Relaxed surfaces of LiKC2 (Pnma)

Miller indices refer to the conventional cell with roughly a = 7.5 Å, b = 4.2 Å, c = 8.6 Å. A slab's termination, or an adsorbate's site, needn't be the most stable one. Unless it was free, the lattice is the bulk crystal's, which may come from another functional.

A (101) slab (16 C, 8 K and 8 Li atoms), relaxed in r2SCAN+rVV10:
32
Lattice="4.1562 0 0 0 11.177 0 0 0 26.1148" pbc="T T F"
K 3.117 4.476 8.12
C 1.039 2.501 8.199
K 1.039 10.801 8.573
C 1.039 7.279 9.196
Li 3.117 7.926 9.296
C 1.039 2.346 9.444
C 1.039 6.154 9.757
Li 3.117 1.957 10.168
C 3.117 9.652 10.553
Li 1.039 4.068 10.677
C 3.117 10.886 10.78
Li 1.039 8.776 11.084
C 3.117 3.629 11.809
K 3.117 6.488 11.867
K 1.039 1.24 12.326
C 3.117 3.19 12.983
C 1.039 7.987 13.132
K 3.117 9.937 13.788
K 1.039 4.689 14.248
C 1.039 7.548 14.306
Li 3.117 2.401 15.031
C 1.039 0.291 15.334
Li 3.117 7.109 15.437
C 1.039 1.525 15.562
Li 1.039 9.22 15.947
C 3.117 5.023 16.358
C 3.117 8.831 16.671
Li 1.039 3.251 16.819
C 3.117 3.898 16.919
K 3.117 0.376 17.542
C 3.117 8.676 17.916
K 1.039 6.701 17.994
